Relaxed structures from a DFT study of one Sb atom on free-standing monolayer 1H-TaS2 with one Ta vacancy

They can include metastable forms and reference structures, such as a clean host or a free molecule. Learned potentials proposed many of the starting structures, and made any amorphous part.

A slab (S32SbTa15), relaxed in rev-vdW-DF2:
48
Lattice="13.3021 0 0 -6.6511 11.52 0 0 0 17" pbc="T T F"
S -4.666 10.374 6.153
S 3.295 2.026 6.39
S -3.231 7.583 6.35
S 6.544 7.654 6.39
S -1.531 10.525 6.352
S 6.691 1.927 6.465
S -1.657 4.759 6.546
S 1.669 4.796 6.493
S 4.975 4.808 6.473
S 8.329 4.762 6.466
S 0.064 7.643 6.508
S 3.333 7.676 6.492
S 1.701 10.575 6.546
S 10.043 1.882 6.617
S 0.013 1.825 6.696
S 5.077 10.597 6.696
Ta 3.385 0.063 7.739
Ta 8.29 8.557 7.739
Ta -1.659 8.636 7.95
Ta 6.625 0.037 8.026
Ta 5.02 2.893 8.019
Ta 6.655 5.726 8.019
Ta 9.933 5.765 8.027
Ta -1.56 2.886 8.141
Ta 1.595 2.929 8.071
Ta 8.278 2.9 8.088
Ta 0.026 5.708 8.092
Ta 3.307 5.772 8.051
Ta 1.721 8.642 8.092
Ta 4.912 8.675 8.071
Ta 3.371 11.429 8.141
S -5.321 10.753 8.859
S 3.284 1.838 9.501
S -3.397 7.783 9.477
S 6.702 7.758 9.5
S -1.787 10.569 9.475
S 6.624 1.912 9.627
S 4.998 4.794 9.598
S 8.308 4.827 9.626
S -1.726 4.897 9.638
S -0.044 7.706 9.574
S 1.547 10.566 9.637
S 9.995 1.909 9.653
S 1.707 4.828 9.661
S 3.324 7.628 9.661
S 0.004 2.332 10.025
S 4.633 10.352 10.025
Sb -6.589 11.484 10.848

A slab (S32SbTa15), relaxed in rev-vdW-DF2:
48
Lattice="13.3021 0 0 -6.6511 11.52 0 0 0 17" pbc="T T F"
S -3.268 7.631 6.141
S -1.591 10.532 6.143
S 6.708 1.918 6.224
S 3.322 1.982 6.191
S 1.674 4.802 6.223
S 5.004 4.79 6.23
S 8.347 4.75 6.228
S 0.021 7.668 6.247
S 3.331 7.668 6.222
S 6.597 7.651 6.192
S -1.657 4.786 6.279
S 1.676 10.561 6.28
S 10.045 1.881 6.429
S -5.012 10.575 6.395
S 0.011 1.861 6.501
S 5.04 10.578 6.497
Ta 3.514 0.079 7.674
Ta 8.342 8.44 7.675
Ta 6.624 0.036 7.799
Ta 5.057 2.878 7.789
Ta 1.651 2.954 7.806
Ta 6.683 5.7 7.789
Ta 0.038 5.753 7.826
Ta 3.325 5.761 7.782
Ta 9.935 5.77 7.8
Ta -1.666 8.639 7.757
Ta 1.689 8.608 7.826
Ta 4.92 8.614 7.804
Ta 8.249 2.913 7.852
Ta -1.572 2.973 7.887
Ta 3.289 11.398 7.887
S -5.344 10.767 8.472
S 3.32 1.898 9.318
S 4.999 4.793 9.349
S -3.336 7.73 9.338
S 6.668 7.695 9.316
S -1.71 10.541 9.335
S 6.65 1.906 9.407
S 1.708 4.847 9.397
S 8.329 4.805 9.403
S -1.69 4.918 9.398
S 3.31 7.618 9.397
S -0.031 7.698 9.351
S 1.546 10.524 9.396
S 10.065 1.869 9.462
S 0.069 2.438 9.783
S 4.573 10.244 9.782
Sb 12.03 0.735 10.859

A slab (S32SbTa15), relaxed in rev-vdW-DF2:
48
Lattice="13.3021 0 0 -6.6511 11.52 0 0 0 17" pbc="T T F"
S 3.307 1.995 6.129
S -3.246 7.614 6.09
S 6.598 7.651 6.11
S -1.582 10.533 6.08
S 4.889 10.466 6.116
S 6.715 1.937 6.198
S 1.669 4.808 6.177
S 5.001 4.805 6.212
S 8.341 4.763 6.165
S 3.338 7.631 6.202
S 0.042 7.658 6.192
S 1.676 10.576 6.232
S 10.062 1.889 6.346
S -1.65 4.794 6.284
S -5.005 10.564 6.281
S -0.009 1.905 6.407
Ta 3.504 0.075 7.586
Ta 8.327 8.43 7.582
Ta 6.636 0.022 7.738
Ta 5.022 2.881 7.743
Ta 6.721 5.734 7.747
Ta -1.654 8.635 7.697
Ta 4.929 8.714 7.733
Ta -1.639 2.936 7.849
Ta 8.305 2.945 7.802
Ta 1.644 2.969 7.756
Ta 0.065 5.755 7.78
Ta 3.307 5.756 7.777
Ta 9.902 5.766 7.761
Ta 1.698 8.633 7.755
Ta 3.439 11.357 7.818
S -5.359 10.75 8.353
S 3.298 1.883 9.258
S 6.657 1.919 9.328
S 5.013 4.803 9.305
S 3.342 7.646 9.319
S -0.005 7.719 9.297
S 6.674 7.737 9.253
S -3.341 7.756 9.267
S -1.716 10.552 9.262
S 1.607 10.558 9.304
S 9.931 1.876 9.382
S 1.684 4.811 9.387
S 8.293 4.832 9.386
S -1.674 5.028 9.394
S -0.002 1.909 9.467
S 4.818 10.425 9.497
Sb -1.597 2.995 10.92

A slab (S32SbTa15), relaxed in rev-vdW-DF2:
48
Lattice="13.3021 0 0 -6.6511 11.52 0 0 0 17" pbc="T T F"
S 0.033 2.294 6.156
S -1.661 4.954 6.338
S 1.736 4.952 6.334
S 3.433 1.878 6.382
S 9.937 1.873 6.382
S 5.042 4.858 6.441
S 8.321 4.861 6.444
S 6.684 1.932 6.45
S -3.319 7.735 6.528
S 3.39 7.733 6.528
S 0.035 7.772 6.497
S -1.629 10.6 6.474
S 1.698 10.598 6.478
S 6.684 7.785 6.599
S -5.035 10.652 6.694
S 5.105 10.65 6.692
Ta 1.768 2.929 7.738
Ta 11.593 2.93 7.74
Ta 0.041 5.774 7.934
Ta 6.687 0.008 8.034
Ta 5.059 2.932 7.999
Ta 8.312 2.935 7.997
Ta -3.313 5.743 8.006
Ta 3.379 5.748 8.01
Ta 6.673 5.741 8.067
Ta -4.9 8.747 8.122
Ta -1.657 8.723 8.075
Ta 1.731 8.72 8.076
Ta 4.965 8.744 8.126
Ta -3.281 11.474 8.055
Ta 3.357 11.469 8.059
S 0.03 1.573 8.881
S 3.273 1.955 9.485
S 10.094 1.954 9.488
S -1.582 4.726 9.466
S 1.652 4.721 9.47
S 6.685 1.959 9.582
S 5 4.809 9.613
S 8.365 4.812 9.605
S -3.234 7.605 9.616
S 3.304 7.604 9.622
S 0.034 7.65 9.552
S 6.685 7.727 9.635
S -1.582 10.613 9.644
S 1.648 10.61 9.644
S -4.596 10.38 10.006
S 4.659 10.379 10.01
Sb 0.032 0.075 10.844

A slab (S32SbTa15), relaxed in rev-vdW-DF2:
48
Lattice="13.3021 0 0 -6.6511 11.52 0 0 0 17" pbc="T T F"
S 6.653 1.913 6.933
S 9.995 1.909 6.948
S -0.012 2.079 6.923
S -1.648 4.845 6.917
S 1.649 4.836 6.914
S 4.977 4.806 6.946
S 8.322 4.802 6.933
S -3.286 7.673 6.914
S -0.005 7.683 6.893
S 3.287 7.673 6.914
S -4.853 10.482 6.919
S -1.637 10.53 6.914
S 1.631 10.525 6.917
S 4.844 10.491 6.923
S 3.296 1.907 6.953
S 6.647 7.712 6.953
Sb -0.001 0 8.505
Ta 5.027 2.884 8.5
Ta 8.28 2.9 8.5
Ta -1.72 2.995 8.5
Ta 1.703 2.986 8.5
Ta 6.667 5.723 8.5
Ta -3.305 5.778 8.5
Ta 0.009 5.828 8.5
Ta 3.292 5.779 8.5
Ta -4.914 8.546 8.5
Ta -1.6 8.605 8.5
Ta 1.609 8.599 8.5
Ta 4.916 8.552 8.5
Ta -3.208 11.502 8.501
Ta -0.006 11.494 8.5
Ta 3.198 11.512 8.5
S 3.296 1.907 10.048
S 6.647 7.712 10.047
S 6.653 1.913 10.068
S 9.995 1.909 10.052
S -0.012 2.082 10.081
S -1.648 4.845 10.083
S 1.649 4.837 10.087
S 4.977 4.806 10.054
S 8.322 4.802 10.068
S -3.286 7.673 10.086
S -0.004 7.683 10.107
S 3.287 7.673 10.087
S -4.851 10.481 10.084
S -1.637 10.53 10.087
S 1.631 10.525 10.083
S 4.842 10.489 10.081

A slab (S32SbTa15), relaxed in rev-vdW-DF2:
48
Lattice="13.3021 0 0 -6.6511 11.52 0 0 0 17" pbc="T T F"
S 6.651 1.909 6.344
S 4.98 4.804 6.342
S 8.324 4.805 6.343
S 3.296 1.907 6.41
S 10.003 1.906 6.413
S -1.674 4.797 6.361
S 1.668 4.807 6.372
S -3.332 7.666 6.364
S 0.005 7.677 6.424
S 3.321 7.67 6.37
S 6.648 7.71 6.406
S -1.655 10.574 6.363
S 1.658 10.573 6.358
S -5.02 10.578 6.494
S 5.03 10.588 6.543
S -0.003 1.862 6.561
Ta 6.656 0 7.921
Ta -1.628 2.909 7.947
Ta 1.622 2.908 7.941
Ta 5.045 2.908 7.919
Ta 8.258 2.912 7.921
Ta -0.016 5.707 7.947
Ta 3.344 5.749 7.925
Ta 6.655 5.697 7.917
Ta -3.323 5.755 7.922
Ta -4.941 8.683 7.926
Ta -1.719 8.675 7.94
Ta 1.701 8.683 7.944
Ta 4.943 8.666 7.934
Ta -3.338 11.459 7.928
Ta 3.319 11.475 7.943
S 3.301 1.904 9.465
S 6.65 1.914 9.502
S 9.994 1.909 9.476
S -1.7 4.845 9.521
S 1.692 4.849 9.508
S 4.986 4.803 9.504
S 8.318 4.805 9.501
S -3.312 7.632 9.501
S 3.3 7.632 9.504
S 0.001 7.681 9.455
S 6.652 7.711 9.459
S -1.614 10.574 9.502
S 1.608 10.572 9.519
S -0.001 2.329 9.802
S -4.642 10.361 9.788
S 4.638 10.359 9.795
Sb 13.296 0.005 10.658
